Relaxed structures from a DFT study of these cases:
- a single Mo adatom on β-Si3N4(10-10) with 4.5 NH2 and 4.5 NH per nm²
- a 2-atom Mo cluster on β-Si3N4(10-10) with 4.5 NH2 and 4.5 NH per nm²
- a 3-atom Mo cluster on β-Si3N4(10-10) with 4.5 NH2 and 4.5 NH per nm²
- a 4-atom Mo cluster on β-Si3N4(10-10) with 4.5 NH2 and 4.5 NH per nm²
- a 5-atom Mo cluster on β-Si3N4(10-10) with 4.5 NH2 and 4.5 NH per nm²
- a 6-atom Mo cluster on β-Si3N4(10-10) with 4.5 NH2 and 4.5 NH per nm²

They can include metastable forms and reference structures, such as a clean host or a free molecule. Learned potentials proposed many of the starting structures, and made any amorphous part.

A slab (H30Mo5N54Si36, net moment 2 μB), relaxed in PBEsol with the first 48 atoms held:
125
Lattice="11.5584 0 0 -1.5723 11.451 0 0 0 27.6" pbc="T T F"
H 10.956 0.417 2
H 8.768 2.326 2
H 6.58 4.234 2
H 4.391 6.142 2
H 2.203 8.051 2
H 0.014 9.96 2
H 4.838 0.961 3.159
H 2.649 2.87 3.159
H 0.461 4.778 3.159
H 9.831 6.686 3.159
H 7.642 8.595 3.159
H 5.454 10.504 3.159
Si 10.872 0.317 3.477
Si 8.683 2.225 3.477
Si 6.495 4.134 3.477
Si 4.306 6.042 3.477
Si 2.118 7.951 3.477
Si -0.071 9.859 3.477
N 5.232 0.477 3.956
N 9.247 0.663 3.975
N 3.044 2.386 3.956
N 7.058 2.571 3.975
N 0.855 4.294 3.956
N 4.87 4.48 3.975
N 10.225 6.203 3.956
N 2.681 6.388 3.975
N 8.037 8.111 3.956
N 0.493 8.297 3.975
N 5.848 10.02 3.956
N 9.863 10.205 3.975
N 0.355 1.511 4.179
N 9.725 3.42 4.179
N 7.536 5.328 4.179
N 5.348 7.237 4.179
N 3.159 9.145 4.179
N 0.971 11.054 4.179
Si 1.998 1.186 4.629
Si -0.19 3.095 4.629
Si 9.18 5.004 4.629
Si 6.991 6.912 4.629
Si 4.803 8.82 4.629
Si 2.614 10.729 4.629
Si 6.138 1.516 4.997
Si 3.95 3.425 4.997
Si 1.761 5.333 4.997
Si -0.427 7.242 4.997
Si 8.943 9.15 4.997
Si 6.754 11.059 4.997
N 7.257 0.596 5.944
N 10.055 8.228 5.948
N 7.87 10.142 5.943
N 5.062 2.5 5.956
N 2.88 4.417 5.959
N 0.69 6.329 5.955
N 2.107 1.273 6.36
N -0.079 3.18 6.364
N 9.303 5.105 6.36
N 7.12 7.02 6.366
N 4.944 8.951 6.373
N 2.729 10.832 6.365
Si 3.229 0.364 7.325
Si 1.054 2.273 7.32
Si 10.423 4.191 7.321
Si 8.236 6.09 7.324
Si 6.043 8 7.32
Si 3.85 9.911 7.32
Si 7.41 0.763 7.663
Si 5.199 2.646 7.684
Si 3.018 4.561 7.694
Si 0.826 6.47 7.689
Si 10.194 8.373 7.674
Si 8.026 10.304 7.663
N 9.062 0.445 8.085
N 6.845 2.316 8.135
N 9.647 9.958 8.116
N 4.656 4.212 8.183
N 2.463 6.139 8.175
N 0.262 8.049 8.164
N 4.188 1.402 8.31
N 1.967 3.345 8.307
N -0.238 5.27 8.313
N 9.105 7.2 8.32
N 0.174 1.248 8.42
N 9.517 3.174 8.406
N 7.344 5.069 8.406
N 5.139 6.959 8.361
N 2.937 8.884 8.367
N 6.962 9.086 8.362
N 0.768 10.807 8.422
N 4.814 10.962 8.352
Si 10.096 1.61 8.855
Si 7.87 3.494 8.892
Si 5.702 5.409 8.901
Si 3.527 7.337 8.882
H 7.572 8.479 8.947
Si 1.318 9.221 8.896
Si -0.872 11.105 8.892
H 4.185 11.408 9.046
H 0.001 4.907 9.235
H 9.347 6.843 9.245
H 4.036 1.359 9.32
H 2.076 3.079 9.284
Mo 5.908 10.035 10.16
N 10.032 1.547 10.628
N 7.614 3.292 10.572
N 5.467 5.367 10.605
N 3.427 7.207 10.632
N 1.299 8.954 10.598
N -1.053 10.79 10.564
H 3.781 6.275 10.925
H 2.451 7.415 10.925
H 9.603 10.425 10.931
H 10.962 1.353 11.019
H 7.381 2.359 10.972
H 9.648 2.424 11.002
H 5.79 4.496 11.036
H 0.379 9.126 11.015
H 5.874 6.181 11.108
H 2.015 9.503 11.11
H 7.943 3.951 11.275
H -0.472 11.204 11.291
Mo 7.115 11.395 11.528
Mo 4.726 8.756 11.614
Mo 5.156 10.899 12.822
Mo 6.714 9.321 12.851

A slab (H30Mo5N54Si36, net moment 2 μB), relaxed in rev-vdW-DF2 with the first 48 atoms held:
125
Lattice="11.5584 0 0 -1.5723 11.451 0 0 0 27.6" pbc="T T F"
H 10.956 0.417 2
H 8.768 2.326 2
H 6.58 4.234 2
H 4.391 6.142 2
H 2.203 8.051 2
H 0.014 9.96 2
H 4.838 0.961 3.159
H 2.649 2.87 3.159
H 0.461 4.778 3.159
H 9.831 6.686 3.159
H 7.642 8.595 3.159
H 5.454 10.504 3.159
Si 10.872 0.317 3.477
Si 8.683 2.225 3.477
Si 6.495 4.134 3.477
Si 4.306 6.042 3.477
Si 2.118 7.951 3.477
Si -0.071 9.859 3.477
N 5.232 0.477 3.956
N 9.247 0.663 3.975
N 3.044 2.386 3.956
N 7.058 2.571 3.975
N 0.855 4.294 3.956
N 4.87 4.48 3.975
N 10.225 6.203 3.956
N 2.681 6.388 3.975
N 8.037 8.111 3.956
N 0.493 8.297 3.975
N 5.848 10.02 3.956
N 9.863 10.205 3.975
N 0.355 1.511 4.179
N 9.725 3.42 4.179
N 7.536 5.328 4.179
N 5.348 7.237 4.179
N 3.159 9.145 4.179
N 0.971 11.054 4.179
Si 1.998 1.186 4.629
Si -0.19 3.095 4.629
Si 9.18 5.004 4.629
Si 6.991 6.912 4.629
Si 4.803 8.82 4.629
Si 2.614 10.729 4.629
Si 6.138 1.516 4.997
Si 3.95 3.425 4.997
Si 1.761 5.333 4.997
Si -0.427 7.242 4.997
Si 8.943 9.15 4.997
Si 6.754 11.059 4.997
N 7.257 0.594 5.95
N 7.868 10.14 5.948
N 5.062 2.498 5.957
N 2.879 4.413 5.961
N 0.689 6.324 5.961
N 10.054 8.225 5.955
N 2.107 1.278 6.363
N -0.083 3.184 6.366
N 9.291 5.1 6.363
N 7.111 7.015 6.371
N 4.939 8.946 6.38
N 2.73 10.833 6.371
Si 3.23 0.369 7.333
Si 1.055 2.278 7.326
Si 10.421 4.192 7.326
Si 8.233 6.09 7.333
Si 6.041 8 7.332
Si 3.849 9.911 7.332
Si 7.414 0.765 7.672
Si 5.204 2.649 7.688
Si 3.023 4.563 7.698
Si 0.831 6.474 7.697
Si 10.198 8.376 7.685
Si 8.03 10.308 7.669
N 9.066 0.45 8.106
N 6.853 2.323 8.136
N 9.652 9.964 8.127
N 4.666 4.221 8.178
N 2.474 6.146 8.173
N 0.27 8.056 8.173
N 4.196 1.403 8.319
N 1.985 3.339 8.309
N -0.227 5.268 8.31
N 9.114 7.196 8.322
N 0.175 1.256 8.429
N 9.52 3.184 8.425
N 7.349 5.078 8.434
N 5.148 6.969 8.399
N 2.944 8.892 8.401
N 6.955 9.099 8.369
N 0.773 10.813 8.438
N 4.81 10.969 8.37
Si 10.102 1.62 8.875
Si 7.872 3.499 8.908
Si 5.704 5.409 8.919
Si 3.526 7.336 8.904
Si 1.321 9.228 8.92
Si -0.867 11.115 8.906
H 7.513 8.524 9.025
H 4.174 11.42 9.05
H 3.97 1.43 9.316
H 1.916 3.217 9.319
H -0.225 5.087 9.313
H 9.234 6.931 9.301
Mo 5.896 10.041 10.222
N 7.621 3.277 10.588
N 5.449 5.321 10.624
N 1.275 8.949 10.622
N -1.051 10.805 10.58
N 10.051 1.554 10.654
N 3.408 7.187 10.658
H 3.746 6.255 10.95
H 10.98 1.355 11.04
H 7.351 2.36 10.983
H 9.689 2.435 11.036
H 5.688 4.418 11.037
H 2.437 7.381 10.956
H 0.349 9.071 11.036
H 9.621 10.431 10.962
H 5.901 6.075 11.167
H 1.968 9.49 11.165
H 7.916 3.942 11.3
H -0.449 11.198 11.302
Mo 7.101 11.41 11.602
Mo 4.743 8.719 11.683
Mo 6.78 9.353 12.92
Mo 5.107 10.821 12.925

A slab (H30Mo6N54Si36), relaxed in r2SCAN+rVV10 with the first 48 atoms held:
126
Lattice="11.5584 0 0 -1.5723 11.451 0 0 0 27.6" pbc="T T F"
H 10.956 0.417 2
H 8.768 2.326 2
H 6.58 4.234 2
H 4.391 6.142 2
H 2.203 8.051 2
H 0.014 9.96 2
H 4.838 0.961 3.159
H 2.649 2.87 3.159
H 0.461 4.778 3.159
H 9.831 6.686 3.159
H 7.642 8.595 3.159
H 5.454 10.504 3.159
Si 10.872 0.317 3.477
Si 8.683 2.225 3.477
Si 6.495 4.134 3.477
Si 4.306 6.042 3.477
Si 2.118 7.951 3.477
Si -0.071 9.859 3.477
N 5.232 0.477 3.956
N 9.247 0.663 3.975
N 3.044 2.386 3.956
N 7.058 2.571 3.975
N 0.855 4.294 3.956
N 4.87 4.48 3.975
N 10.225 6.203 3.956
N 2.681 6.388 3.975
N 8.037 8.111 3.956
N 0.493 8.297 3.975
N 5.848 10.02 3.956
N 9.863 10.205 3.975
N 0.355 1.511 4.179
N 9.725 3.42 4.179
N 7.536 5.328 4.179
N 5.348 7.237 4.179
N 3.159 9.145 4.179
N 0.971 11.054 4.179
Si 1.998 1.186 4.629
Si -0.19 3.095 4.629
Si 9.18 5.004 4.629
Si 6.991 6.912 4.629
Si 4.803 8.82 4.629
Si 2.614 10.729 4.629
Si 6.138 1.516 4.997
Si 3.95 3.425 4.997
Si 1.761 5.333 4.997
Si -0.427 7.242 4.997
Si 8.943 9.15 4.997
Si 6.754 11.059 4.997
N 7.249 0.595 5.95
N 5.065 2.508 5.94
N 2.874 4.412 5.949
N 0.685 6.322 5.945
N 10.054 8.237 5.946
N 7.877 10.147 5.953
N 2.09 1.252 6.352
N -0.08 3.172 6.356
N 9.31 5.096 6.355
N 7.121 7.008 6.355
N 4.932 8.927 6.363
N 2.736 10.816 6.359
Si 3.233 0.358 7.301
Si 1.046 2.262 7.311
Si 10.419 4.167 7.309
Si 8.232 6.074 7.303
Si 6.045 7.989 7.299
Si 3.85 9.909 7.318
Si 7.36 0.724 7.682
Si 5.181 2.628 7.671
Si 2.995 4.52 7.682
Si 0.805 6.432 7.67
Si 10.172 8.355 7.669
Si 7.999 10.273 7.679
N 6.82 2.299 8.137
N 0.248 8.015 8.12
N 8.999 0.388 8.156
N 4.165 1.402 8.247
N 4.642 4.21 8.153
N 2.44 6.099 8.156
N 9.631 9.933 8.187
N 1.956 3.317 8.289
N 7.327 5.032 8.344
N -0.244 5.238 8.312
N 9.124 7.152 8.306
N 2.939 8.843 8.342
N 6.943 9.062 8.309
N 0.128 1.232 8.374
N 9.515 3.139 8.372
N 5.134 6.958 8.351
N 0.75 10.757 8.352
N 4.784 10.932 8.378
Si 7.879 3.463 8.838
Si 5.7 5.395 8.814
Si 3.498 7.28 8.826
Si 1.314 9.195 8.79
Si -0.855 11.136 8.842
Si 10.055 1.569 8.852
H 5.419 10.295 8.871
H 9.476 6.705 9.144
H 0.084 4.814 9.174
H 7.278 8.629 9.161
H 4.198 1.23 9.266
H 2.119 3.038 9.262
N 7.716 3.342 10.542
N 3.314 7.173 10.537
N 1.227 8.946 10.536
N 9.976 1.315 10.562
N 5.652 5.334 10.581
N -0.916 11.131 10.616
H 1.856 8.123 10.708
H 11.287 0.098 10.836
H 7.093 2.641 10.947
H 6.494 4.816 10.876
H 0.307 8.669 10.867
H 9.06 1.13 10.953
H 3.159 6.261 10.98
H 5.681 6.266 10.983
H -0.92 10.201 11.027
H 10.462 1.997 11.141
H 3.889 7.766 11.128
Mo 4.094 11.253 11.113
H 8.498 3.533 11.15
Mo 4.344 1.71 11.694
Mo 4.133 4.033 11.81
Mo 2.217 10.508 11.785
Mo 2.106 0.85 11.997
Mo 2.128 3.27 12.04

A slab (H30Mo6N54Si36), relaxed in r2SCAN+rVV10 with the first 48 atoms held:
126
Lattice="11.5584 0 0 -1.5723 11.451 0 0 0 27.6" pbc="T T F"
H 10.956 0.417 2
H 8.768 2.326 2
H 6.58 4.234 2
H 4.391 6.142 2
H 2.203 8.051 2
H 0.014 9.96 2
H 4.838 0.961 3.159
H 2.649 2.87 3.159
H 0.461 4.778 3.159
H 9.831 6.686 3.159
H 7.642 8.595 3.159
H 5.454 10.504 3.159
Si 10.872 0.317 3.477
Si 8.683 2.225 3.477
Si 6.495 4.134 3.477
Si 4.306 6.042 3.477
Si 2.118 7.951 3.477
Si -0.071 9.859 3.477
N 5.232 0.477 3.956
N 9.247 0.663 3.975
N 3.044 2.386 3.956
N 7.058 2.571 3.975
N 0.855 4.294 3.956
N 4.87 4.48 3.975
N 10.225 6.203 3.956
N 2.681 6.388 3.975
N 8.037 8.111 3.956
N 0.493 8.297 3.975
N 5.848 10.02 3.956
N 9.863 10.205 3.975
N 0.355 1.511 4.179
N 9.725 3.42 4.179
N 7.536 5.328 4.179
N 5.348 7.237 4.179
N 3.159 9.145 4.179
N 0.971 11.054 4.179
Si 1.998 1.186 4.629
Si -0.19 3.095 4.629
Si 9.18 5.004 4.629
Si 6.991 6.912 4.629
Si 4.803 8.82 4.629
Si 2.614 10.729 4.629
Si 6.138 1.516 4.997
Si 3.95 3.425 4.997
Si 1.761 5.333 4.997
Si -0.427 7.242 4.997
Si 8.943 9.15 4.997
Si 6.754 11.059 4.997
N 7.254 0.599 5.933
N 5.069 2.504 5.934
N 2.872 4.407 5.945
N 7.864 10.133 5.943
N 0.691 6.327 5.956
N 10.063 8.234 5.955
N 2.1 1.283 6.358
N -0.089 3.186 6.358
N 9.281 5.089 6.361
N 7.1 7.002 6.358
N 4.916 8.913 6.359
N 2.742 10.847 6.364
Si 3.227 0.368 7.304
Si 1.037 2.275 7.315
Si 10.415 4.183 7.316
Si 8.226 6.094 7.316
Si 6.04 7.995 7.315
Si 3.85 9.905 7.304
Si 7.408 0.756 7.645
Si 5.213 2.668 7.647
Si 3.01 4.552 7.667
Si 0.828 6.471 7.687
Si 10.198 8.38 7.686
Si 8.002 10.281 7.664
N 9.029 0.416 8.104
N 6.863 2.345 8.075
N 4.656 4.226 8.109
N 9.632 9.96 8.147
N 2.471 6.124 8.152
N 0.281 8.052 8.189
N 4.183 1.428 8.299
N 1.992 3.32 8.282
N -0.217 5.253 8.282
N 9.142 7.173 8.283
N 6.93 9.096 8.283
N 4.766 11.002 8.302
N 0.148 1.265 8.407
N 9.528 3.161 8.413
N 7.327 5.08 8.412
N 5.151 6.98 8.403
N 2.955 8.877 8.365
N 0.751 10.799 8.366
Si 7.889 3.506 8.843
Si 10.067 1.567 8.867
Si 5.673 5.401 8.868
Si 3.506 7.316 8.871
Si 1.345 9.258 8.875
Si -0.873 11.132 8.872
H 3.655 1.777 9.115
H 5.222 10.505 9.08
H 1.863 3.263 9.284
H -0.259 5.113 9.281
H 9.161 6.982 9.274
H 6.995 8.877 9.268
Mo 5.278 0.504 10.157
N 9.889 1.267 10.537
N 5.409 5.182 10.539
N 7.777 3.371 10.615
N 3.254 7.239 10.57
N 1.292 9.187 10.639
N -0.913 10.857 10.568
H 9.013 0.9 10.922
H 5.161 4.265 10.923
H 1.618 8.259 10.933
H 0.328 9.368 10.937
H 8.691 3.151 11.005
H 7.444 4.248 11.009
H 3.517 6.352 10.981
H 9.73 10.984 10.98
H 3.701 7.996 11.094
H -0.227 11.399 11.099
H 10.496 1.646 11.248
H 5.721 5.826 11.249
Mo 6.392 1.792 11.584
Mo 2.575 10.67 11.796
Mo 3.884 1.538 12.327
Mo 4.903 10.727 12.339
Mo 5.453 0.729 13.732

A slab (H30Mo6N54Si36), relaxed in r2SCAN+rVV10 with the first 48 atoms held:
126
Lattice="11.5584 0 0 -1.5723 11.451 0 0 0 27.6" pbc="T T F"
H 10.956 0.417 2
H 8.768 2.326 2
H 6.58 4.234 2
H 4.391 6.142 2
H 2.203 8.051 2
H 0.014 9.96 2
H 4.838 0.961 3.159
H 2.649 2.87 3.159
H 0.461 4.778 3.159
H 9.831 6.686 3.159
H 7.642 8.595 3.159
H 5.454 10.504 3.159
Si 10.872 0.317 3.477
Si 8.683 2.225 3.477
Si 6.495 4.134 3.477
Si 4.306 6.042 3.477
Si 2.118 7.951 3.477
Si -0.071 9.859 3.477
N 5.232 0.477 3.956
N 9.247 0.663 3.975
N 3.044 2.386 3.956
N 7.058 2.571 3.975
N 0.855 4.294 3.956
N 4.87 4.48 3.975
N 10.225 6.203 3.956
N 2.681 6.388 3.975
N 8.037 8.111 3.956
N 0.493 8.297 3.975
N 5.848 10.02 3.956
N 9.863 10.205 3.975
N 0.355 1.511 4.179
N 9.725 3.42 4.179
N 7.536 5.328 4.179
N 5.348 7.237 4.179
N 3.159 9.145 4.179
N 0.971 11.054 4.179
Si 1.998 1.186 4.629
Si -0.19 3.095 4.629
Si 9.18 5.004 4.629
Si 6.991 6.912 4.629
Si 4.803 8.82 4.629
Si 2.614 10.729 4.629
Si 6.138 1.516 4.997
Si 3.95 3.425 4.997
Si 1.761 5.333 4.997
Si -0.427 7.242 4.997
Si 8.943 9.15 4.997
Si 6.754 11.059 4.997
N 7.255 0.594 5.948
N 5.066 2.507 5.946
N 2.878 4.417 5.948
N 0.689 6.327 5.947
N 10.059 8.234 5.946
N 7.878 10.14 5.952
N 2.091 1.262 6.355
N -0.078 3.189 6.355
N 9.306 5.111 6.356
N 7.11 7.024 6.357
N 4.907 8.92 6.358
N 2.707 10.804 6.354
Si 3.24 0.371 7.301
Si 1.055 2.286 7.307
Si 10.429 4.196 7.309
Si 8.237 6.102 7.305
Si 6.048 8.018 7.309
Si 3.854 9.919 7.313
Si 7.372 0.732 7.677
Si 5.192 2.64 7.676
Si 3.009 4.544 7.677
Si 0.821 6.457 7.671
Si 10.192 8.376 7.665
Si 8.001 10.283 7.678
N 9.019 0.409 8.149
N 6.835 2.317 8.143
N 4.657 4.232 8.144
N 2.461 6.13 8.148
N 0.275 8.048 8.131
N 9.652 9.958 8.162
N 4.15 1.433 8.262
N 1.968 3.342 8.285
N -0.215 5.254 8.3
N 9.156 7.169 8.273
N 6.961 9.078 8.293
N 4.764 10.977 8.294
N 0.145 1.266 8.389
N 9.528 3.17 8.383
N 7.336 5.066 8.365
N 5.142 6.987 8.38
N 2.96 8.889 8.401
N 0.769 10.79 8.387
Si 10.065 1.593 8.838
Si 7.889 3.49 8.84
Si 5.704 5.417 8.824
Si 3.507 7.309 8.842
Si 1.327 9.226 8.823
Si -0.852 11.157 8.824
H 0.049 4.871 9.199
H 6.614 9.211 9.233
H 4.418 11.113 9.246
H 4.096 1.31 9.278
H 2.128 3.05 9.252
H 9.128 7.009 9.268
N 7.726 3.359 10.549
N 9.973 1.337 10.556
N 5.645 5.315 10.599
N 3.303 7.17 10.554
N 1.228 8.982 10.587
N -0.95 11.136 10.598
H 1.867 8.162 10.743
H 11.247 0.106 10.805
H 9.047 1.159 10.924
H 7.105 2.658 10.947
H 6.518 4.839 10.874
H 0.306 8.653 10.867
H 3.192 6.244 10.972
H 5.639 6.247 11.006
H -0.956 10.204 11.002
H 10.434 2.034 11.134
H 8.51 3.543 11.156
H 3.859 7.77 11.159
Mo 4.37 1.61 11.809
Mo 2.054 0.868 11.91
Mo 4.273 3.968 11.941
Mo 2.241 3.313 11.98
Mo 4.074 11.083 12.032
Mo 2.031 10.463 12.087

A slab (H30Mo6N54Si36), relaxed in r2SCAN+rVV10 with the first 48 atoms held:
126
Lattice="11.5584 0 0 -1.5723 11.451 0 0 0 27.6" pbc="T T F"
H 10.956 0.417 2
H 8.768 2.326 2
H 6.58 4.234 2
H 4.391 6.142 2
H 2.203 8.051 2
H 0.014 9.96 2
H 4.838 0.961 3.159
H 2.649 2.87 3.159
H 0.461 4.778 3.159
H 9.831 6.686 3.159
H 7.642 8.595 3.159
H 5.454 10.504 3.159
Si 10.872 0.317 3.477
Si 8.683 2.225 3.477
Si 6.495 4.134 3.477
Si 4.306 6.042 3.477
Si 2.118 7.951 3.477
Si -0.071 9.859 3.477
N 5.232 0.477 3.956
N 9.247 0.663 3.975
N 3.044 2.386 3.956
N 7.058 2.571 3.975
N 0.855 4.294 3.956
N 4.87 4.48 3.975
N 10.225 6.203 3.956
N 2.681 6.388 3.975
N 8.037 8.111 3.956
N 0.493 8.297 3.975
N 5.848 10.02 3.956
N 9.863 10.205 3.975
N 0.355 1.511 4.179
N 9.725 3.42 4.179
N 7.536 5.328 4.179
N 5.348 7.237 4.179
N 3.159 9.145 4.179
N 0.971 11.054 4.179
Si 1.998 1.186 4.629
Si -0.19 3.095 4.629
Si 9.18 5.004 4.629
Si 6.991 6.912 4.629
Si 4.803 8.82 4.629
Si 2.614 10.729 4.629
Si 6.138 1.516 4.997
Si 3.95 3.425 4.997
Si 1.761 5.333 4.997
Si -0.427 7.242 4.997
Si 8.943 9.15 4.997
Si 6.754 11.059 4.997
N 7.248 0.59 5.946
N 0.682 6.317 5.942
N 10.059 8.233 5.933
N 7.872 10.138 5.934
N 5.069 2.512 5.955
N 2.882 4.419 5.953
N 2.103 1.27 6.362
N -0.077 3.185 6.359
N 9.297 5.097 6.36
N 7.118 7.026 6.364
N 4.903 8.912 6.357
N 2.717 10.816 6.358
Si 3.235 0.363 7.316
Si 1.047 2.275 7.317
Si 10.419 4.176 7.315
Si 8.227 6.087 7.304
Si 6.03 7.999 7.304
Si 3.842 9.905 7.315
Si 10.213 8.389 7.645
Si 8.015 10.299 7.648
Si 7.386 0.732 7.669
Si 5.204 2.652 7.687
Si 3.015 4.561 7.685
Si 0.82 6.462 7.663
N 9.032 0.406 8.114
N 2.448 6.14 8.146
N 0.275 8.049 8.103
N 9.666 9.975 8.078
N 6.845 2.303 8.156
N 4.655 4.233 8.189
N 4.155 1.437 8.286
N 1.958 3.355 8.287
N -0.251 5.278 8.287
N 9.147 7.18 8.306
N 6.989 9.056 8.294
N 4.792 10.954 8.283
N 0.147 1.259 8.409
N 9.529 3.159 8.4
N 7.332 5.056 8.363
N 5.127 6.98 8.367
N 2.954 8.896 8.41
N 0.775 10.791 8.412
Si -0.864 11.136 8.843
Si 10.052 1.581 8.868
Si 7.885 3.496 8.87
Si 5.722 5.438 8.874
Si 3.503 7.311 8.871
Si 1.314 9.198 8.868
H 9.631 6.662 9.051
H 6.488 9.378 9.144
H 4.22 1.209 9.268
H 2.073 3.088 9.255
H -0.125 5.011 9.254
H 4.736 10.833 9.287
Mo 8.088 8.131 10.156
N 9.795 1.372 10.541
N 1.137 8.906 10.538
N 7.637 3.422 10.57
N 5.673 5.37 10.638
N 3.458 7.029 10.566
N -0.975 11.004 10.615
H 9.546 0.458 10.933
H 6.005 4.444 10.932
H 4.708 5.545 10.937
H 0.266 8.534 10.928
H 0.275 0.433 11.009
H 7.896 2.536 10.983
H 2.539 7.136 10.976
H -0.061 10.773 11.001
H 8.085 4.18 11.092
H 4.134 7.576 11.105
H 10.102 2.025 11.245
H 1.762 9.26 11.246
Mo 9.189 9.435 11.589
Mo 6.943 6.866 11.788
Mo 6.682 9.203 12.299
Mo 9.266 6.935 12.366
Mo 8.212 8.387 13.737

A slab (H30Mo6N54Si36), relaxed in PBEsol with the first 48 atoms held:
126
Lattice="11.5584 0 0 -1.5723 11.451 0 0 0 27.6" pbc="T T F"
H 10.956 0.417 2
H 8.768 2.326 2
H 6.58 4.234 2
H 4.391 6.142 2
H 2.203 8.051 2
H 0.014 9.96 2
H 4.838 0.961 3.159
H 2.649 2.87 3.159
H 0.461 4.778 3.159
H 9.831 6.686 3.159
H 7.642 8.595 3.159
H 5.454 10.504 3.159
Si 10.872 0.317 3.477
Si 8.683 2.225 3.477
Si 6.495 4.134 3.477
Si 4.306 6.042 3.477
Si 2.118 7.951 3.477
Si -0.071 9.859 3.477
N 5.232 0.477 3.956
N 9.247 0.663 3.975
N 3.044 2.386 3.956
N 7.058 2.571 3.975
N 0.855 4.294 3.956
N 4.87 4.48 3.975
N 10.225 6.203 3.956
N 2.681 6.388 3.975
N 8.037 8.111 3.956
N 0.493 8.297 3.975
N 5.848 10.02 3.956
N 9.863 10.205 3.975
N 0.355 1.511 4.179
N 9.725 3.42 4.179
N 7.536 5.328 4.179
N 5.348 7.237 4.179
N 3.159 9.145 4.179
N 0.971 11.054 4.179
Si 1.998 1.186 4.629
Si -0.19 3.095 4.629
Si 9.18 5.004 4.629
Si 6.991 6.912 4.629
Si 4.803 8.82 4.629
Si 2.614 10.729 4.629
Si 6.138 1.516 4.997
Si 3.95 3.425 4.997
Si 1.761 5.333 4.997
Si -0.427 7.242 4.997
Si 8.943 9.15 4.997
Si 6.754 11.059 4.997
N 7.259 0.597 5.95
N 5.08 2.515 5.943
N 2.87 4.409 5.949
N 0.692 6.331 5.96
N 10.067 8.235 5.954
N 7.875 10.14 5.954
N 2.103 1.281 6.371
N -0.083 3.197 6.357
N 9.299 5.116 6.36
N 7.1 7.02 6.365
N 4.898 8.909 6.369
N 2.719 10.813 6.368
Si 3.245 0.359 7.312
Si 1.039 2.295 7.315
Si 10.431 4.212 7.317
Si 8.237 6.112 7.32
Si 6.047 8.018 7.331
Si 3.865 9.921 7.342
Si 7.377 0.742 7.684
Si 5.236 2.682 7.671
Si 3.019 4.582 7.669
Si 0.829 6.479 7.692
Si 10.205 8.386 7.682
Si 8.002 10.291 7.685
N 6.862 2.34 8.14
N 4.674 4.274 8.086
N 9.655 9.969 8.149
N 9.024 0.421 8.16
N 2.474 6.149 8.158
N 0.287 8.062 8.192
N 4.078 1.539 8.327
N 2.017 3.322 8.308
N -0.185 5.247 8.305
N 9.164 7.175 8.293
N 6.95 9.096 8.311
N 4.72 11.037 8.305
N 0.144 1.278 8.404
N 9.542 3.191 8.405
N 7.347 5.087 8.41
N 5.162 7.002 8.448
N 0.768 10.791 8.4
H 3.251 2.225 8.465
N 2.978 8.897 8.453
Si 10.063 1.607 8.866
Si 7.908 3.511 8.884
Si 5.709 5.413 8.875
Si 3.519 7.313 8.898
Si 1.349 9.245 8.911
Si -0.86 11.161 8.854
H 1.856 3.31 9.341
H -0.121 5.011 9.296
H 9.058 7.073 9.299
H 6.616 9.215 9.268
H 4.42 11.151 9.312
Mo 4.12 1.407 10.537
N 9.978 1.346 10.585
N 7.789 3.389 10.599
N 5.627 5.184 10.642
N 3.289 7.095 10.605
N -1.064 11.083 10.609
N 1.307 9.064 10.688
H 11.127 0.111 10.778
H 1.916 8.214 10.847
H 6.597 4.951 10.941
H 9.042 1.188 10.97
H 7.156 2.656 10.99
H 3.072 6.153 10.969
H 0.373 8.799 11.027
H -1.12 10.135 10.996
H 5.289 6.03 11.113
H 10.504 2.007 11.171
H 8.638 3.481 11.155
H 3.84 7.652 11.266
Mo 2.053 0.784 11.696
Mo 4.744 3.295 11.669
Mo 5.594 0.228 11.818
Mo 2.095 10.694 12.137
Mo 2.657 3.057 12.171
